Relaxed structures: Rb3AuBr2

In Rb3AuBr2, one Rb atom in 15 (next to 4 Au and 2 Br) was replaced by Na, Cs or Ba. All runs used one cell of 30 atoms, in which the atoms and the lattice relaxed.

Rb3AuBr2 (I4/mmm), relaxed in r2SCAN (our DFT code):
{"group": "I4/mmm", "cell": {"a": 4.906, "c": 20.827}, "sites": [["Au", "2b", 0, 0, 0.5], ["Br", "4e", 0, 0, 0.1665], ["Rb", "2a", 0, 0, 0], ["Rb", "4e", 0, 0, 0.3326]]}

Rb3AuBr2 (I4/mmm), relaxed in r2SCAN+D3(BJ) (our DFT code):
{"group": "I4/mmm", "cell": {"a": 4.856, "c": 20.617}, "sites": [["Au", "2b", 0, 0, 0.5], ["Br", "4e", 0, 0, 0.1664], ["Rb", "2a", 0, 0, 0], ["Rb", "4e", 0, 0, 0.3327]]}

Na substituting for Rb (next to 4 Au and 2 Br) in Rb3AuBr2 (I4/mmm), 1 in 15, relaxed in r2SCAN (our DFT code):
{"group": "I4/m", "cell": {"a": 10.873, "c": 20.638}, "sites": [["Au", "2b", 0, 0, 0.5], ["Au", "8h", 0.0948, 0.7255, 0], ["Br", "4e", 0, 0, 0.155], ["Br", "16i", 0.0978, 0.7003, 0.3331], ["Na", "2a", 0, 0, 0], ["Rb", "4e", 0, 0, 0.3288], ["Rb", "8h", 0.0938, 0.6955, 0.5], ["Rb", "16i", 0.0996, 0.7027, 0.166]]}

Na substituting for Rb (next to 4 Au and 2 Br) in Rb3AuBr2 (I4/mmm), 1 in 15, relaxed in PBEsol (GPAW):
{"group": "I4/m", "cell": {"a": 10.755, "c": 20.421}, "sites": [["Au", "2b", 0, 0, 0.5], ["Au", "8h", 0.0945, 0.7258, 0], ["Br", "4e", 0, 0, 0.1554], ["Br", "16i", 0.0977, 0.7004, 0.3332], ["Na", "2a", 0, 0, 0], ["Rb", "4e", 0, 0, 0.3289], ["Rb", "8h", 0.0938, 0.6955, 0.5], ["Rb", "16i", 0.0996, 0.7027, 0.1661]]}

Na substituting for Rb (next to 4 Au and 2 Br) in Rb3AuBr2 (I4/mmm), 1 in 15, relaxed in r2SCAN+D3(BJ) (our DFT code):
{"group": "I4/m", "cell": {"a": 10.763, "c": 20.429}, "sites": [["Au", "2b", 0, 0, 0.5], ["Au", "8h", 0.0953, 0.7264, 0], ["Br", "4e", 0, 0, 0.1545], ["Br", "16i", 0.0979, 0.7002, 0.3331], ["Na", "2a", 0, 0, 0], ["Rb", "4e", 0, 0, 0.3284], ["Rb", "8h", 0.0926, 0.6949, 0.5], ["Rb", "16i", 0.0997, 0.7026, 0.1658]]}

Cs substituting for Rb (next to 4 Au and 2 Br) in Rb3AuBr2 (I4/mmm), 1 in 15, relaxed in r2SCAN (our DFT code):
{"group": "I4/m", "cell": {"a": 10.998, "c": 20.916}, "sites": [["Au", "2b", 0, 0, 0.5], ["Au", "8h", 0.101, 0.6933, 0], ["Br", "4e", 0, 0, 0.1713], ["Br", "16i", 0.1008, 0.6997, 0.3338], ["Cs", "2a", 0, 0, 0], ["Rb", "4e", 0, 0, 0.3345], ["Rb", "8h", 0.1023, 0.7013, 0.5], ["Rb", "16i", 0.1002, 0.6992, 0.168]]}

Cs substituting for Rb (next to 4 Au and 2 Br) in Rb3AuBr2 (I4/mmm), 1 in 15, relaxed in PBEsol (GPAW):
{"group": "I4/m", "cell": {"a": 10.872, "c": 20.68}, "sites": [["Au", "2b", 0, 0, 0.5], ["Au", "8h", 0.1008, 0.6948, 0], ["Br", "4e", 0, 0, 0.1709], ["Br", "16i", 0.1008, 0.6996, 0.3338], ["Cs", "2a", 0, 0, 0], ["Rb", "4e", 0, 0, 0.3342], ["Rb", "8h", 0.1018, 0.701, 0.5], ["Rb", "16i", 0.1002, 0.6993, 0.168]]}

Cs substituting for Rb (next to 4 Au and 2 Br) in Rb3AuBr2 (I4/mmm), 1 in 15, relaxed in r2SCAN+D3(BJ) (our DFT code):
{"group": "I4/m", "cell": {"a": 10.888, "c": 20.707}, "sites": [["Au", "2b", 0, 0, 0.5], ["Au", "8h", 0.1007, 0.693, 0], ["Br", "4e", 0, 0, 0.1714], ["Br", "16i", 0.1008, 0.6997, 0.3338], ["Cs", "2a", 0, 0, 0], ["Rb", "4e", 0, 0, 0.3347], ["Rb", "8h", 0.1027, 0.7016, 0.5], ["Rb", "16i", 0.1002, 0.6992, 0.1678]]}

Ba substituting for Rb (next to 4 Au and 2 Br) in Rb3AuBr2 (I4/mmm), 1 in 15, relaxed in r2SCAN (our DFT code):
{"group": "I4/m", "cell": {"a": 10.933, "c": 20.774}, "sites": [["Au", "2b", 0, 0, 0.5], ["Au", "8h", 0.0962, 0.7189, 0], ["Ba", "2a", 0, 0, 0], ["Br", "4e", 0, 0, 0.1591], ["Br", "16i", 0.1002, 0.7006, 0.3319], ["Rb", "4e", 0, 0, 0.3329], ["Rb", "8h", 0.0938, 0.699, 0.5], ["Rb", "16i", 0.1007, 0.6978, 0.1663]]}

Ba substituting for Rb (next to 4 Au and 2 Br) in Rb3AuBr2 (I4/mmm), 1 in 15, relaxed in PBEsol (GPAW):
{"group": "I4/m", "cell": {"a": 10.807, "c": 20.555}, "sites": [["Au", "2b", 0, 0, 0.5], ["Au", "8h", 0.0963, 0.7187, 0], ["Ba", "2a", 0, 0, 0], ["Br", "4e", 0, 0, 0.1586], ["Br", "16i", 0.1003, 0.7007, 0.3319], ["Rb", "4e", 0, 0, 0.333], ["Rb", "8h", 0.0943, 0.6989, 0.5], ["Rb", "16i", 0.1007, 0.6977, 0.1663]]}

Ba substituting for Rb (next to 4 Au and 2 Br) in Rb3AuBr2 (I4/mmm), 1 in 15, relaxed in r2SCAN+D3(BJ) (our DFT code):
{"group": "I4/m", "cell": {"a": 10.828, "c": 20.565}, "sites": [["Au", "2b", 0, 0, 0.5], ["Au", "8h", 0.0968, 0.7178, 0], ["Ba", "2a", 0, 0, 0], ["Br", "4e", 0, 0, 0.16], ["Br", "16i", 0.1005, 0.7005, 0.332], ["Rb", "4e", 0, 0, 0.3328], ["Rb", "8h", 0.0933, 0.6989, 0.5], ["Rb", "16i", 0.1006, 0.6977, 0.1662]]}
